Relaxed surfaces of ZnMnTeO6 (P312)

Miller indices refer to the conventional cell with roughly a = 5.0 Å, c = 4.5 Å. A slab's termination, or an adsorbate's site, needn't be the most stable one. Unless it was free, the lattice is the bulk crystal's, which may come from another functional.

A (0001) slab with H2O added as an adsorbate (2 H, 8 Mn, 49 O, 8 Te and 8 Zn atoms), relaxed in r2SCAN+U with the first 22 atoms held:
75
Lattice="8.6267 0 0 0 9.9612 0 0 0 23.2671" pbc="T T F"
Zn 0 0.007 6.821
Zn 0 4.988 6.82
O 1.624 0.941 7.036
O 7.009 0.961 7.003
O 8.619 3.113 7.032
O 5.972 3.407 7.045
O 1.624 5.922 7.036
O 7.01 5.942 7.003
O 8.619 8.094 7.032
O 5.972 8.388 7.044
O 4.253 0.619 7.065
O 2.683 3.468 7.085
O 4.253 5.599 7.065
O 2.683 8.449 7.085
Mn 7.153 2.513 8.115
Mn 2.898 4.97 8.12
Te 5.698 4.968 8.086
Mn 7.153 7.494 8.115
Te 5.698 9.949 8.086
Mn 2.899 9.951 8.12
Te 1.48 2.511 8.175
Te 1.48 7.492 8.175
O 5.845 1.615 9.135
O 8.623 1.721 9.111
O 7.124 4.12 9.124
O 5.841 6.597 9.132
O 8.624 6.701 9.112
O 7.13 9.104 9.119
O 2.808 1.604 9.194
O 1.469 4.151 9.178
O 4.285 4.238 9.186
O 2.808 6.584 9.194
O 1.465 9.135 9.172
O 4.286 9.223 9.191
Zn 4.315 2.476 10.324
Zn 0.007 0.015 10.433
Zn 0.012 4.999 10.428
Zn 4.31 7.455 10.354
O 4.306 0.782 11.647
O 1.52 0.888 11.639
O 7.131 0.875 11.593
O 8.596 3.233 11.584
O 5.78 3.31 11.591
O 4.305 5.728 11.619
O 7.137 5.871 11.562
O 8.604 8.219 11.597
O 5.815 8.312 11.562
O 2.788 8.351 11.621
O 2.814 3.359 11.654
O 1.533 5.864 11.65
Te 5.789 4.967 12.568
Mn 7.211 7.475 12.639
Mn 2.838 9.941 12.642
Te 5.779 9.929 12.582
Te 1.384 2.513 12.689
Mn 7.21 2.499 12.653
Mn 2.851 4.972 12.657
Te 1.4 7.492 12.692
O 5.933 1.538 13.732
O 8.567 1.888 13.718
O 6.985 4.01 13.674
O 1.667 4.075 13.73
O 4.313 4.37 13.734
O 5.919 6.531 13.679
O 8.571 6.865 13.715
O 6.955 8.968 13.721
O 1.665 9.055 13.732
O 4.293 9.324 13.696
O 2.696 1.533 13.764
O 2.734 6.535 13.764
Zn 4.313 2.491 13.888
Zn 4.313 7.475 14.296
H 6.052 8.541 15.503
O 5.406 7.969 15.967
H 5.93 7.203 16.239

A (0001) slab with H2O added as an adsorbate (2 H, 8 Mn, 49 O, 8 Te and 8 Zn atoms), relaxed in r2SCAN+U with the first 22 atoms held:
75
Lattice="8.6267 0 0 0 9.9612 0 0 0 23.2671" pbc="T T F"
Zn 0 0.007 6.821
Zn 0 4.988 6.82
O 1.624 0.941 7.036
O 7.009 0.961 7.003
O 8.619 3.113 7.032
O 5.972 3.407 7.045
O 1.624 5.922 7.036
O 7.01 5.942 7.003
O 8.619 8.094 7.032
O 5.972 8.388 7.044
O 4.253 0.619 7.065
O 2.683 3.468 7.085
O 4.253 5.599 7.065
O 2.683 8.449 7.085
Mn 7.153 2.513 8.115
Mn 2.898 4.97 8.12
Te 5.698 4.968 8.086
Mn 7.153 7.494 8.115
Te 5.698 9.949 8.086
Mn 2.899 9.951 8.12
Te 1.48 2.511 8.175
Te 1.48 7.492 8.175
O 5.845 1.615 9.134
O 8.623 1.72 9.111
O 7.124 4.12 9.123
O 5.841 6.597 9.132
O 8.624 6.7 9.112
O 7.129 9.104 9.118
O 2.809 1.604 9.194
O 1.469 4.151 9.178
O 4.285 4.238 9.186
O 2.808 6.584 9.194
O 1.465 9.135 9.172
O 4.286 9.222 9.191
Zn 4.315 2.477 10.324
Zn 0.007 0.015 10.433
Zn 0.014 5 10.429
Zn 4.31 7.455 10.353
O 4.307 0.782 11.644
O 1.519 0.891 11.636
O 7.132 0.874 11.594
O 8.595 3.235 11.584
O 5.78 3.312 11.59
O 4.306 5.73 11.62
O 7.138 5.87 11.562
O 8.606 8.218 11.596
O 5.818 8.313 11.56
O 2.788 8.353 11.618
O 2.814 3.361 11.654
O 1.534 5.865 11.651
Te 5.789 4.967 12.569
Mn 7.213 7.474 12.638
Mn 2.836 9.943 12.639
Te 5.779 9.929 12.58
Te 1.384 2.514 12.688
Mn 7.21 2.5 12.653
Mn 2.852 4.973 12.659
Te 1.403 7.493 12.692
O 5.932 1.538 13.729
O 8.568 1.889 13.718
O 6.985 4.009 13.675
O 1.667 4.076 13.731
O 4.313 4.369 13.735
O 5.92 6.533 13.676
O 8.573 6.864 13.713
O 6.955 8.967 13.722
O 1.665 9.056 13.731
O 4.29 9.326 13.689
O 2.695 1.534 13.763
O 2.737 6.538 13.765
Zn 4.313 2.489 13.891
Zn 4.317 7.479 14.298
H 6.118 8.499 15.429
O 5.434 8.012 15.942
H 5.91 7.255 16.305

A (0001) slab with NH3 added as an adsorbate (3 H, 8 Mn, 1 N, 48 O, 8 Te and 8 Zn atoms), relaxed in r2SCAN+U with the first 22 atoms held:
76
Lattice="8.6267 0 0 0 9.9612 0 0 0 23.2671" pbc="T T F"
Zn 0 0.007 6.821
Zn 0 4.988 6.82
O 1.624 0.941 7.036
O 7.009 0.961 7.003
O 8.619 3.113 7.032
O 5.972 3.407 7.045
O 1.624 5.922 7.036
O 7.01 5.942 7.003
O 8.619 8.094 7.032
O 5.972 8.388 7.044
O 4.253 0.619 7.065
O 2.683 3.468 7.085
O 4.253 5.599 7.065
O 2.683 8.449 7.085
Mn 7.153 2.513 8.115
Mn 2.898 4.97 8.12
Te 5.698 4.968 8.086
Mn 7.153 7.494 8.115
Te 5.698 9.949 8.086
Mn 2.899 9.951 8.12
Te 1.48 2.511 8.175
Te 1.48 7.492 8.175
O 5.842 1.616 9.132
O 8.624 1.719 9.111
O 7.13 4.123 9.118
O 5.845 6.596 9.134
O 8.623 6.701 9.111
O 7.123 9.1 9.125
O 2.809 1.604 9.193
O 1.465 4.154 9.171
O 4.286 4.244 9.192
O 2.808 6.584 9.194
O 1.47 9.131 9.179
O 4.285 9.219 9.186
Zn 4.317 7.456 10.32
Zn 0.01 0.017 10.428
Zn 4.311 2.475 10.354
Zn 0.004 4.997 10.434
O 4.306 0.748 11.618
O 1.533 0.88 11.641
O 7.136 0.888 11.562
O 8.606 3.236 11.588
O 5.816 3.332 11.556
O 2.788 3.371 11.615
O 1.517 5.866 11.64
O 7.126 5.86 11.592
O 8.593 8.213 11.586
O 5.771 8.293 11.604
O 4.307 5.768 11.654
O 2.819 8.331 11.659
Mn 7.212 2.498 12.637
Te 5.781 4.943 12.585
Mn 2.839 4.957 12.643
Te 5.789 9.957 12.576
Te 1.401 2.509 12.683
Te 1.381 7.49 12.689
Mn 7.206 7.48 12.656
Mn 2.85 9.953 12.653
O 5.92 1.563 13.683
O 8.575 1.883 13.709
O 6.968 3.988 13.708
O 1.668 4.066 13.733
O 4.293 4.336 13.694
O 5.934 6.515 13.737
O 8.565 6.869 13.723
O 6.982 8.991 13.681
O 1.665 9.055 13.728
O 4.31 9.357 13.739
O 2.729 1.551 13.752
O 2.692 6.51 13.768
Zn 4.312 7.472 13.817
Zn 4.305 2.483 14.328
H 6.004 3.307 15.847
N 5.151 2.828 16.139
H 5.431 1.991 16.637
H 4.651 3.434 16.778

A (0001) slab (8 Mn, 48 O, 8 Te and 8 Zn atoms), relaxed in r2SCAN+U with the first 22 atoms held:
72
Lattice="8.6267 0 0 0 9.9612 0 0 0 23.2671" pbc="T T F"
Zn 0 0.007 6.821
Zn 0 4.988 6.82
O 1.624 0.941 7.036
O 7.009 0.961 7.003
O 8.619 3.113 7.032
O 5.972 3.407 7.045
O 1.624 5.922 7.036
O 7.01 5.942 7.003
O 8.619 8.094 7.032
O 5.972 8.388 7.044
O 4.253 0.619 7.065
O 2.683 3.468 7.085
O 4.253 5.599 7.065
O 2.683 8.449 7.085
Mn 7.153 2.513 8.115
Mn 2.898 4.97 8.12
Te 5.698 4.968 8.086
Mn 7.153 7.494 8.115
Te 5.698 9.949 8.086
Mn 2.899 9.951 8.12
Te 1.48 2.511 8.175
Te 1.48 7.492 8.175
O 5.843 1.616 9.133
O 8.623 1.718 9.11
O 7.125 4.12 9.123
O 5.843 6.596 9.133
O 8.623 6.699 9.11
O 7.125 9.101 9.123
O 2.81 1.604 9.194
O 1.468 4.151 9.176
O 4.286 4.243 9.191
O 2.809 6.584 9.194
O 1.469 9.132 9.176
O 4.286 9.223 9.191
Zn 4.317 2.475 10.333
Zn 4.316 7.457 10.333
Zn 0.004 0.018 10.432
Zn 0.003 4.999 10.43
O 1.528 0.878 11.635
O 7.123 0.89 11.574
O 8.598 3.232 11.575
O 5.782 3.324 11.589
O 2.811 3.354 11.644
O 1.527 5.859 11.635
O 7.124 5.871 11.574
O 8.598 8.214 11.576
O 2.811 8.334 11.645
O 5.781 8.304 11.591
O 4.309 0.776 11.656
O 4.309 5.757 11.657
Mn 7.211 2.505 12.644
Te 5.793 4.964 12.591
Mn 7.211 7.486 12.646
Te 5.793 9.945 12.591
Te 1.384 2.506 12.681
Mn 2.839 4.961 12.65
Te 1.384 7.487 12.682
Mn 2.84 9.942 12.651
O 5.935 1.554 13.728
O 8.566 1.878 13.703
O 6.995 4.006 13.682
O 1.659 4.068 13.722
O 4.304 4.362 13.733
O 5.936 6.534 13.729
O 8.566 6.86 13.705
O 1.66 9.049 13.723
O 6.994 8.987 13.683
O 4.304 9.343 13.734
O 2.695 1.533 13.764
O 2.695 6.513 13.764
Zn 4.311 2.488 13.946
Zn 4.312 7.468 13.942
